Relaxed structures from a DFT study of interstitial N at the (011) twin boundary in C54 TiSi2

They can include metastable forms and reference structures, such as a clean host or a free molecule. Learned potentials proposed many of the starting structures, and made any amorphous part.

A periodic cell (NSi128Ti64), relaxed in r2SCAN with the first 40 atoms held:
193
Lattice="9.5577 5.9227 0 -9.5577 5.9227 0 0 0 23.9105" pbc="T T T"
Ti -0.637 1.711 0
Ti -4.143 4.672 0
Ti 0.637 4.673 0
Ti 5.416 4.672 0
Ti -5.416 7.634 0
Ti -0.637 7.634 0
Ti 4.142 7.634 0
Ti 0.637 10.595 0
Si -3 2.649 1.154
Si 1.779 2.649 1.154
Si -6.558 5.611 1.154
Si -1.779 5.611 1.154
Si 3 5.611 1.154
Si 7.779 5.611 1.154
Si -3 8.572 1.154
Si 1.779 8.572 1.154
Si 0.604 0.649 1.992
Si -5.383 3.61 1.992
Si -0.604 3.61 1.992
Si 4.175 3.611 1.992
Si -4.175 6.572 1.992
Si 0.604 6.572 1.992
Si 5.383 6.572 1.992
Si -0.604 9.533 1.992
Si 0.604 0.649 21.918
Si -5.383 3.61 21.918
Si -0.604 3.61 21.918
Si 4.175 3.611 21.918
Si -4.175 6.572 21.918
Si 0.604 6.572 21.918
Si 5.383 6.572 21.918
Si -0.604 9.533 21.918
Si -3 2.649 22.756
Si 1.779 2.649 22.756
Si -6.558 5.611 22.756
Si -1.779 5.611 22.756
Si 3 5.611 22.756
Si 7.779 5.611 22.756
Si -3 8.572 22.756
Si 1.779 8.572 22.756
Ti -1.777 1.578 3.025
Ti -3 4.537 3.023
Ti 1.778 4.538 3.025
Ti 6.556 4.539 3.024
Ti -6.558 7.501 3.026
Ti -1.778 7.504 3.027
Ti 3.003 7.5 3.024
Ti 1.779 10.463 3.025
Si 0.587 2.514 3.977
Si -5.363 5.478 3.976
Si -0.592 5.473 3.974
Si 4.191 5.472 3.973
Si -4.192 8.44 3.977
Si 0.593 8.44 3.974
Si 5.373 8.433 3.976
Si -0.591 11.398 3.971
Si -1.788 3.52 5.017
Si 2.989 3.525 5.017
Si -7.773 6.486 5.014
Si -3.001 6.491 5.01
Si 1.792 6.484 5.013
Si 6.571 6.488 5.018
Si -1.791 9.46 5.016
Si 3.006 9.451 5.002
Ti -0.595 1.486 5.977
Ti -4.178 4.452 5.979
Ti 0.596 4.45 5.972
Ti 5.372 4.453 5.973
Ti -5.383 7.408 5.968
Ti -0.599 7.422 5.956
Ti 4.191 7.41 5.97
Ti 0.593 10.379 5.968
Si -2.985 2.405 6.931
Si 1.786 2.402 6.924
Si -6.577 5.372 6.929
Si -1.791 5.378 6.901
Si 3.007 5.366 6.915
Si 7.768 5.376 6.935
Si -3.002 8.34 6.91
Si 1.826 8.382 6.906
Si 0.702 6.449 7.874
Si 0.586 0.461 7.981
Si -5.368 3.432 7.967
Si -0.58 3.424 7.986
Si 4.183 3.414 7.962
Si -4.2 6.391 7.969
Si 5.381 6.387 7.978
Si -0.588 9.351 7.965
Ti -3.017 4.346 8.899
Ti 6.563 4.345 8.931
Ti 1.786 4.354 8.912
Ti -6.571 7.307 8.925
Ti -1.81 7.346 8.883
Ti 3.013 7.328 8.908
Ti 1.769 10.263 8.926
Ti -1.775 1.433 8.963
Si -0.54 5.327 9.609
Si 0.624 2.276 9.975
Si -5.402 5.261 9.953
Si 4.184 5.278 9.957
Si 0.588 8.184 9.963
Si 5.358 8.227 9.953
Si -4.207 8.258 9.956
Si -0.608 11.188 9.962
Si 3.033 3.272 10.797
Si -7.771 6.209 10.81
Si 1.842 6.232 10.795
Si 6.567 6.241 10.815
Si -3.088 6.275 10.77
Si -1.761 9.174 10.806
Si 2.983 9.186 10.806
Si -1.869 3.339 10.933
N -0.892 4.882 11.263
Ti -0.68 6.98 11.926
Ti -0.633 1.227 11.974
Ti 0.678 4.143 12.018
Ti -4.186 4.199 11.977
Ti 5.416 4.214 11.96
Ti -5.429 7.155 11.959
Ti 4.135 7.155 11.964
Ti 0.621 10.11 11.952
Si 3.064 3.265 13.136
Si -7.781 6.197 13.118
Si -3.071 6.239 13.11
Si 1.774 6.224 13.11
Si 6.563 6.225 13.124
Si -1.774 9.154 13.103
Si 2.987 9.18 13.111
Si -1.85 3.12 13.225
Si 0.578 8.193 13.938
Si 0.598 2.246 13.999
Si -5.404 5.256 13.966
Si 4.184 5.27 13.965
Si -4.187 8.223 13.959
Si 5.354 8.206 13.984
Si -0.606 11.154 13.951
Si -0.598 5.18 14.117
Ti -1.783 1.32 15.036
Ti -3.01 4.34 14.99
Ti 1.78 4.313 15
Ti 6.56 4.323 14.988
Ti -6.568 7.291 14.993
Ti -1.784 7.276 14.982
Ti 2.989 7.294 14.99
Ti 1.769 10.234 14.995
Si -4.201 6.366 15.943
Si -0.597 9.307 15.944
Si 0.593 0.421 15.952
Si -5.379 3.397 15.953
Si -0.597 3.364 15.97
Si 4.182 3.393 15.951
Si 0.603 6.366 15.952
Si 5.362 6.351 15.953
Si -3.003 2.384 16.997
Si 1.785 2.378 16.997
Si -6.574 5.346 16.989
Si -1.79 5.345 16.993
Si 2.983 5.344 16.993
Si 7.764 5.33 16.997
Si -2.991 8.304 16.985
Si 1.787 8.309 16.992
Ti -0.601 1.457 17.946
Ti -4.184 4.433 17.939
Ti 0.594 4.426 17.945
Ti 5.372 4.424 17.941
Ti -5.378 7.386 17.944
Ti -0.6 7.384 17.944
Ti 4.175 7.385 17.944
Ti 0.591 10.347 17.94
Si -1.79 3.506 18.899
Si 2.99 3.508 18.896
Si -7.773 6.465 18.898
Si -2.994 6.474 18.894
Si 1.784 6.471 18.896
Si 6.561 6.465 18.895
Si -1.79 9.425 18.899
Si 2.99 9.431 18.897
Si 0.589 2.497 19.937
Si -5.369 5.46 19.937
Si -0.593 5.459 19.938
Si 4.188 5.459 19.938
Si -4.191 8.421 19.938
Si 0.588 8.421 19.937
Si 5.366 8.424 19.935
Si -0.593 11.376 19.939
Ti -1.779 1.569 20.885
Ti -3.002 4.528 20.889
Ti 1.776 4.528 20.888
Ti 6.555 4.528 20.889
Ti -6.557 7.493 20.886
Ti -1.778 7.492 20.886
Ti 3 7.493 20.884
Ti 1.777 10.452 20.888

A periodic cell (NSi128Ti64), relaxed in r2SCAN with the first 40 atoms held:
193
Lattice="9.5577 5.9227 0 -9.5577 5.9227 0 0 0 23.9105" pbc="T T T"
Ti -0.637 1.711 0
Ti -4.143 4.672 0
Ti 0.637 4.673 0
Ti 5.416 4.672 0
Ti -5.416 7.634 0
Ti -0.637 7.634 0
Ti 4.142 7.634 0
Ti 0.637 10.595 0
Si -3 2.649 1.154
Si 1.779 2.649 1.154
Si -6.558 5.611 1.154
Si -1.779 5.611 1.154
Si 3 5.611 1.154
Si 7.779 5.611 1.154
Si -3 8.572 1.154
Si 1.779 8.572 1.154
Si 0.604 0.649 1.992
Si -5.383 3.61 1.992
Si -0.604 3.61 1.992
Si 4.175 3.611 1.992
Si -4.175 6.572 1.992
Si 0.604 6.572 1.992
Si 5.383 6.572 1.992
Si -0.604 9.533 1.992
Si 0.604 0.649 21.918
Si -5.383 3.61 21.918
Si -0.604 3.61 21.918
Si 4.175 3.611 21.918
Si -4.175 6.572 21.918
Si 0.604 6.572 21.918
Si 5.383 6.572 21.918
Si -0.604 9.533 21.918
Si -3 2.649 22.756
Si 1.779 2.649 22.756
Si -6.558 5.611 22.756
Si -1.779 5.611 22.756
Si 3 5.611 22.756
Si 7.779 5.611 22.756
Si -3 8.572 22.756
Si 1.779 8.572 22.756
Ti -1.773 1.568 3.022
Ti -2.998 4.53 3.025
Ti 1.778 4.524 3.021
Ti 6.559 4.529 3.023
Ti -6.555 7.491 3.025
Ti -1.777 7.492 3.026
Ti 3.002 7.488 3.023
Ti 1.78 10.451 3.025
Si 0.593 2.491 3.975
Si 4.189 5.444 3.961
Si -5.368 5.458 3.972
Si -0.589 5.452 3.974
Si -4.19 8.423 3.973
Si 0.59 8.417 3.973
Si 5.376 8.418 3.968
Si -0.583 11.383 3.976
Si -1.782 3.504 5.013
Si 2.987 3.502 5.019
Si -7.764 6.476 5.022
Si -2.991 6.476 5.017
Si 1.777 6.45 5.005
Si 6.577 6.465 5.011
Si -1.783 9.438 5.013
Si 2.996 9.414 5.005
Ti 4.183 7.349 5.934
Ti -0.584 1.468 5.981
Ti -4.176 4.431 5.963
Ti 0.597 4.409 5.981
Ti 5.372 4.432 5.971
Ti -5.373 7.389 5.968
Ti -0.605 7.386 5.965
Ti 0.607 10.351 5.974
Si -2.976 2.378 6.914
Si -6.554 5.343 6.924
Si -1.789 5.339 6.919
Si 2.983 5.326 6.918
Si 7.776 5.354 6.92
Si -2.989 8.323 6.919
Si 1.774 8.27 6.888
Si 1.807 2.36 6.954
Si 4.174 9.16 7.812
Si -0.603 9.318 7.949
Si 0.595 0.429 7.986
Si -0.581 3.396 7.985
Si 4.188 3.397 7.984
Si 0.578 6.343 7.953
Si -4.173 6.411 7.982
Si 5.37 6.361 7.954
Ti -1.774 1.376 8.934
Ti -3.023 4.335 8.921
Ti 1.779 4.335 8.926
Ti 6.569 4.354 8.922
Ti 2.977 7.241 8.892
Ti -1.775 7.3 8.904
Ti 1.748 10.174 8.861
Ti -6.503 7.255 9.01
Si -5.418 4.907 9.576
Si 0.558 8.177 9.948
Si 0.652 2.275 9.991
Si -0.606 5.255 9.955
Si 4.187 5.26 9.954
Si 5.344 8.215 9.961
Si -4.124 8.269 9.955
Si -0.61 11.169 9.963
Si -1.805 3.273 10.804
Si 2.988 3.321 10.833
Si -7.759 6.05 10.831
Si -2.925 6.244 10.809
Si 1.773 6.216 10.81
Si 6.553 6.239 10.81
Si 2.852 9.042 10.785
Si -1.788 9.189 10.81
N -5.899 5.975 10.865
Ti -4.281 4.321 11.894
Ti -0.649 1.264 11.972
Ti 0.614 4.212 11.962
Ti 5.411 4.234 11.982
Ti -0.65 7.152 11.968
Ti 4.126 7.15 11.962
Ti -5.353 7.32 12.045
Ti 0.603 10.092 11.976
Si -1.809 3.299 13.106
Si 2.97 3.348 13.137
Si 1.768 6.229 13.122
Si -3.018 6.271 13.113
Si 6.541 6.259 13.116
Si -1.789 9.198 13.121
Si 2.975 9.208 13.087
Si -7.944 6.235 13.202
Si 5.362 8.271 13.925
Si 0.559 2.362 13.965
Si -5.395 5.267 14.036
Si -0.621 5.279 13.962
Si 4.171 5.3 13.979
Si 0.585 8.225 13.966
Si -4.147 8.286 14.041
Si -0.634 11.194 13.976
Ti -1.799 1.409 14.988
Ti -3.018 4.362 14.994
Ti 1.76 4.368 15.014
Ti 6.554 4.384 15.004
Ti -6.57 7.334 14.969
Ti -1.787 7.315 15.002
Ti 2.984 7.334 14.981
Ti 1.763 10.264 14.999
Si 0.578 0.464 15.943
Si -5.375 3.425 15.941
Si -0.604 9.346 15.947
Si -0.615 3.426 15.958
Si 4.171 3.441 15.958
Si -4.189 6.395 15.953
Si 0.576 6.391 15.952
Si 5.354 6.399 15.953
Si -3.002 2.414 16.99
Si 1.779 2.41 16.984
Si -6.576 5.376 16.985
Si -1.8 5.374 16.994
Si 2.982 5.385 16.993
Si 7.762 5.38 16.996
Si -2.996 8.345 16.994
Si 1.778 8.332 16.99
Ti -0.602 1.489 17.944
Ti -4.191 4.455 17.937
Ti 0.589 4.453 17.936
Ti 5.369 4.461 17.941
Ti -5.382 7.412 17.942
Ti -0.606 7.411 17.946
Ti 4.175 7.415 17.947
Ti 0.591 10.379 17.934
Si -1.794 3.527 18.896
Si 2.986 3.529 18.894
Si -7.776 6.492 18.893
Si -2.999 6.489 18.896
Si 1.778 6.491 18.898
Si 6.561 6.495 18.896
Si -1.791 9.453 18.898
Si 2.985 9.453 18.894
Si 0.587 2.515 19.935
Si -5.372 5.476 19.936
Si -0.594 5.474 19.936
Si 4.185 5.476 19.938
Si -4.193 8.441 19.935
Si 0.587 8.44 19.934
Si 5.365 8.44 19.937
Si -0.592 11.398 19.935
Ti -1.779 1.58 20.885
Ti -3.003 4.539 20.888
Ti 1.776 4.538 20.888
Ti 6.555 4.539 20.888
Ti -6.559 7.503 20.884
Ti -1.78 7.502 20.885
Ti 2.998 7.504 20.884
Ti 1.776 10.461 20.888

A slab (NSi128Ti64), relaxed in r2SCAN with the first 40 atoms held:
193
Lattice="9.5577 5.9227 0 -9.5577 5.9227 0 0 0 36.36" pbc="T T F"
Si 0.636 0.672 14.702
Si -5.349 3.63 14.705
Si -0.57 3.63 14.705
Si 4.209 3.63 14.705
Si -4.143 6.595 14.702
Si 0.636 6.595 14.702
Si 5.415 6.595 14.702
Si -0.57 9.553 14.705
Si -2.964 2.669 15.547
Si 1.815 2.669 15.547
Si -6.527 5.633 15.548
Si -1.748 5.633 15.548
Si 3.031 5.633 15.548
Si 7.81 5.633 15.548
Si -2.964 8.592 15.547
Si 1.815 8.592 15.547
Ti -0.604 1.732 16.701
Ti -4.108 4.691 16.7
Ti 0.671 4.692 16.7
Ti 5.45 4.691 16.7
Ti -5.383 7.656 16.701
Ti -0.604 7.655 16.701
Ti 4.175 7.655 16.701
Ti 0.671 10.614 16.7
Si -2.963 2.673 17.856
Si 1.816 2.673 17.856
Si -6.526 5.635 17.856
Si -1.747 5.635 17.856
Si 3.032 5.635 17.856
Si 7.811 5.635 17.856
Si -2.963 8.596 17.856
Si 1.816 8.596 17.856
Si 0.637 0.671 18.694
Si -5.348 3.632 18.695
Si -0.569 3.632 18.695
Si 4.21 3.632 18.695
Si -4.142 6.594 18.694
Si 0.637 6.594 18.694
Si 5.416 6.594 18.694
Si -0.569 9.555 18.695
Si -0.213 3.078 6.498
Si 4.566 3.078 6.499
Si -0.213 9.001 6.498
Si 4.566 9 6.498
Si -5.429 5.34 6.906
Si -0.651 5.34 6.906
Si 4.128 5.34 6.906
Si -0.651 11.263 6.906
Ti -2.95 4.286 7.746
Ti 1.829 4.286 7.746
Ti 6.608 4.286 7.746
Ti 1.829 10.209 7.746
Ti -1.768 1.413 7.801
Ti -6.547 7.336 7.801
Ti -1.767 7.336 7.801
Ti 3.011 7.336 7.801
Si -8.889 6.335 8.734
Si -4.111 6.335 8.734
Si 0.668 6.335 8.734
Si 5.447 6.335 8.734
Si -5.333 3.397 8.818
Si -0.554 3.397 8.818
Si 4.225 3.397 8.818
Si -0.554 9.319 8.818
Si -2.966 2.441 9.727
Si 1.812 2.441 9.727
Si -6.502 5.354 9.725
Si -1.723 5.354 9.725
Si 3.056 5.354 9.725
Si 7.835 5.354 9.725
Si -2.967 8.363 9.727
Si 1.812 8.363 9.727
Ti -0.564 1.477 10.703
Ti -4.131 4.471 10.728
Ti 0.648 4.471 10.728
Ti 5.427 4.471 10.728
Ti -5.343 7.4 10.704
Ti -0.564 7.4 10.703
Ti 4.215 7.4 10.703
Ti 0.648 10.394 10.728
Si -1.753 3.527 11.686
Si 3.026 3.527 11.686
Si -7.726 6.507 11.668
Si -2.948 6.507 11.668
Si 1.832 6.507 11.668
Si 6.61 6.507 11.668
Si -1.753 9.45 11.686
Si 3.027 9.45 11.686
Si 0.621 2.517 12.719
Si -5.333 5.48 12.723
Si -0.554 5.481 12.723
Si 4.225 5.481 12.723
Si -4.157 8.44 12.719
Si 0.622 8.44 12.719
Si 5.401 8.44 12.719
Si -0.554 11.403 12.723
Ti -1.749 1.593 13.671
Ti -2.965 4.554 13.672
Ti 1.814 4.554 13.672
Ti 6.593 4.554 13.672
Ti -6.528 7.516 13.671
Ti -1.749 7.516 13.671
Ti 3.03 7.516 13.671
Ti 1.814 10.476 13.672
Ti -1.744 1.594 19.729
Ti -2.966 4.556 19.729
Ti 1.813 4.556 19.728
Ti 6.592 4.554 19.727
Ti -6.523 7.516 19.728
Ti -1.744 7.518 19.727
Ti 3.035 7.517 19.729
Ti 1.812 10.478 19.727
Si 0.624 2.527 20.683
Si -5.334 5.487 20.681
Si -0.554 5.489 20.682
Si 4.223 5.487 20.683
Si 0.623 8.448 20.681
Si -4.155 8.451 20.684
Si 5.402 8.45 20.684
Si -0.554 11.409 20.68
Si -1.753 3.54 21.724
Si 3.024 3.539 21.721
Si -7.737 6.493 21.721
Si -2.954 6.499 21.718
Si 1.823 6.5 21.725
Si 6.601 6.495 21.721
Si -1.754 9.46 21.723
Si 3.021 9.461 21.726
Ti -0.563 1.494 22.679
Ti -4.149 4.463 22.678
Ti 0.63 4.46 22.68
Ti 5.407 4.459 22.682
Ti -5.342 7.421 22.679
Ti -0.557 7.42 22.683
Ti 4.215 7.418 22.681
Ti 0.629 10.377 22.681
Si -2.96 2.422 23.627
Si 1.826 2.421 23.632
Si -6.535 5.382 23.643
Si -1.756 5.387 23.633
Si 3.021 5.374 23.64
Si 7.801 5.377 23.637
Si -2.948 8.348 23.636
Si 1.826 8.339 23.639
Si 0.633 0.453 24.672
Si -5.341 3.428 24.674
Si -0.569 3.441 24.677
Si 4.222 3.431 24.685
Si -4.143 6.388 24.664
Si 0.633 6.365 24.676
Si 5.409 6.377 24.664
Si -0.549 9.363 24.691
Ti -1.752 1.405 25.612
Ti -2.954 4.346 25.63
Ti -6.528 7.322 25.628
Ti -1.732 7.328 25.63
Ti 3.034 7.324 25.637
Ti 1.827 4.324 25.655
Ti 6.603 4.347 25.656
Ti 1.831 10.276 25.667
Si 0.623 2.257 26.53
Si -5.33 5.31 26.591
Si 4.207 5.29 26.631
Si -4.107 8.223 26.631
Si 0.666 8.229 26.645
Si -0.577 11.217 26.633
Si -0.564 5.299 26.669
Si 5.428 8.246 26.651
Si 1.816 6.219 27.545
Si -2.922 6.258 27.536
Si 6.595 6.27 27.533
Si -1.771 3.315 27.592
Si 3.079 3.28 27.637
Si -1.73 9.202 27.621
Si -7.715 6.281 27.661
Si 3.062 9.219 27.69
Ti 0.667 4.085 28.611
Ti -4.21 4.311 28.608
Ti 5.409 4.276 28.563
Ti -5.263 7.13 28.639
Ti 4.2 7.127 28.611
Ti -0.575 7.169 28.613
Ti 0.631 10.17 28.565
Ti -0.55 1.389 28.656
Si -3.107 2.263 29.434
Si 1.761 8.124 29.428
Si -6.63 4.99 29.483
Si -2.989 8.252 29.491
Si 2.177 1.951 29.639
N 0.583 2.514 29.788
Si 2.209 5.844 29.835
Si 6.995 5.942 29.842
Si -2.622 5.978 29.856

A slab (NSi128Ti64), relaxed in r2SCAN with the first 40 atoms held:
193
Lattice="9.5577 5.9227 0 -9.5577 5.9227 0 0 0 36.36" pbc="T T F"
Si 0.636 0.672 14.702
Si -5.349 3.63 14.705
Si -0.57 3.63 14.705
Si 4.209 3.63 14.705
Si -4.143 6.595 14.702
Si 0.636 6.595 14.702
Si 5.415 6.595 14.702
Si -0.57 9.553 14.705
Si -2.964 2.669 15.547
Si 1.815 2.669 15.547
Si -6.527 5.633 15.548
Si -1.748 5.633 15.548
Si 3.031 5.633 15.548
Si 7.81 5.633 15.548
Si -2.964 8.592 15.547
Si 1.815 8.592 15.547
Ti -0.604 1.732 16.701
Ti -4.108 4.691 16.7
Ti 0.671 4.692 16.7
Ti 5.45 4.691 16.7
Ti -5.383 7.656 16.701
Ti -0.604 7.655 16.701
Ti 4.175 7.655 16.701
Ti 0.671 10.614 16.7
Si -2.963 2.673 17.856
Si 1.816 2.673 17.856
Si -6.526 5.635 17.856
Si -1.747 5.635 17.856
Si 3.032 5.635 17.856
Si 7.811 5.635 17.856
Si -2.963 8.596 17.856
Si 1.816 8.596 17.856
Si 0.637 0.671 18.694
Si -5.348 3.632 18.695
Si -0.569 3.632 18.695
Si 4.21 3.632 18.695
Si -4.142 6.594 18.694
Si 0.637 6.594 18.694
Si 5.416 6.594 18.694
Si -0.569 9.555 18.695
Si 0 2.843 6.498
Si -0.18 8.947 6.534
Si -5.531 3.786 6.561
N 1.721 2.638 6.675
Si 5.418 7.836 6.709
Si 4.398 5.415 6.818
Si -0.603 5.184 6.861
Si -4.225 7.987 6.939
Si -0.647 11.228 6.915
Ti -6.637 7.463 7.641
Ti -1.808 1.448 7.734
Ti 1.853 4.294 7.743
Ti 6.604 4.274 7.705
Ti -3.035 4.294 7.763
Ti -1.797 7.276 7.762
Ti 3.04 7.346 7.773
Ti 1.754 10.205 7.802
Si 0.629 0.402 8.735
Si 4.248 3.467 8.692
Si 0.641 6.376 8.686
Si -0.652 3.435 8.777
Si -4.097 6.372 8.764
Si 5.447 6.363 8.756
Si -0.601 9.292 8.82
Si -5.404 3.433 8.867
Si -6.554 5.407 9.721
Si -1.769 5.389 9.732
Si 3.045 5.392 9.749
Si 7.811 5.372 9.703
Si 1.79 8.338 9.738
Si -2.963 8.352 9.741
Si -2.975 2.424 9.768
Si 1.845 2.404 9.803
Ti -0.567 1.489 10.693
Ti 5.414 4.44 10.734
Ti -4.146 4.477 10.717
Ti 0.639 4.466 10.697
Ti -5.344 7.425 10.73
Ti -0.561 7.391 10.719
Ti 4.21 7.423 10.711
Ti 0.625 10.384 10.721
Si -1.754 3.529 11.691
Si 3.026 3.544 11.679
Si -7.736 6.498 11.67
Si -2.949 6.485 11.697
Si 1.829 6.497 11.672
Si 6.603 6.488 11.676
Si -1.757 9.444 11.687
Si 3.012 9.45 11.684
Si 0.614 2.522 12.717
Si -5.335 5.479 12.724
Si -0.553 5.475 12.717
Si 4.225 5.484 12.724
Si -4.151 8.441 12.726
Si 0.622 8.44 12.722
Si 5.401 8.437 12.724
Si -0.566 11.399 12.719
Ti -1.748 1.593 13.67
Ti -2.966 4.551 13.677
Ti 1.809 4.551 13.672
Ti 6.59 4.553 13.672
Ti -6.526 7.514 13.663
Ti -1.74 7.514 13.673
Ti 3.031 7.515 13.67
Ti 1.811 10.479 13.669
Ti -1.744 1.595 19.729
Ti -2.967 4.556 19.727
Ti 1.813 4.557 19.727
Ti 6.591 4.557 19.727
Ti -6.523 7.518 19.73
Ti -1.744 7.518 19.729
Ti 3.034 7.518 19.73
Ti 1.812 10.479 19.727
Si 0.624 2.529 20.683
Si -5.334 5.488 20.682
Si -0.556 5.488 20.682
Si 4.223 5.488 20.682
Si -4.155 8.452 20.683
Si 0.624 8.452 20.683
Si 5.402 8.452 20.684
Si -0.555 11.41 20.682
Si -1.756 3.54 21.724
Si 3.023 3.54 21.724
Si -7.737 6.496 21.721
Si -2.958 6.496 21.721
Si 1.821 6.497 21.721
Si 6.6 6.496 21.721
Si -1.756 9.463 21.724
Si 3.023 9.463 21.724
Ti -0.562 1.498 22.678
Ti -4.153 4.46 22.68
Ti 0.626 4.459 22.68
Ti 5.405 4.46 22.681
Ti -5.341 7.42 22.678
Ti -0.562 7.42 22.678
Ti 4.217 7.42 22.678
Ti 0.626 10.382 22.681
Si -2.954 2.422 23.635
Si 1.825 2.422 23.635
Si -6.538 5.381 23.639
Si -1.76 5.381 23.639
Si 3.019 5.381 23.639
Si 7.798 5.381 23.639
Si -2.954 8.345 23.635
Si 1.825 8.344 23.634
Si 0.633 0.456 24.667
Si -5.336 3.436 24.684
Si -0.557 3.436 24.684
Si 4.222 3.436 24.684
Si -4.145 6.378 24.667
Si 0.633 6.378 24.667
Si 5.412 6.379 24.667
Si -0.557 9.359 24.684
Ti -1.743 1.409 25.63
Ti -6.522 7.331 25.63
Ti -1.743 7.331 25.63
Ti 3.036 7.332 25.63
Ti -2.955 4.339 25.655
Ti 1.823 4.339 25.654
Ti 6.602 4.339 25.654
Ti 1.824 10.261 25.654
Si 0.665 2.293 26.633
Si -5.355 5.304 26.633
Si -0.576 5.304 26.633
Si 4.203 5.304 26.633
Si -4.114 8.216 26.633
Si 0.665 8.216 26.633
Si 5.444 8.216 26.633
Si -0.576 11.227 26.633
Si -7.723 6.258 27.54
Si -2.944 6.258 27.54
Si 1.835 6.258 27.54
Si 6.614 6.258 27.54
Si -1.721 3.274 27.624
Si 3.058 3.274 27.623
Si -1.721 9.196 27.624
Si 3.058 9.197 27.624
Ti -0.564 1.224 28.611
Ti -4.158 4.273 28.557
Ti 0.621 4.273 28.557
Ti 5.4 4.273 28.557
Ti -5.342 7.146 28.611
Ti -0.564 7.147 28.611
Ti 4.215 7.146 28.611
Ti 0.621 10.196 28.557
Si -3.042 2.275 29.451
Si 1.737 2.275 29.451
Si -3.042 8.2 29.452
Si 1.737 8.199 29.451
Si -7.382 5.937 29.86
Si -2.605 5.939 29.86
Si 2.174 5.938 29.86
Si 6.954 5.937 29.86
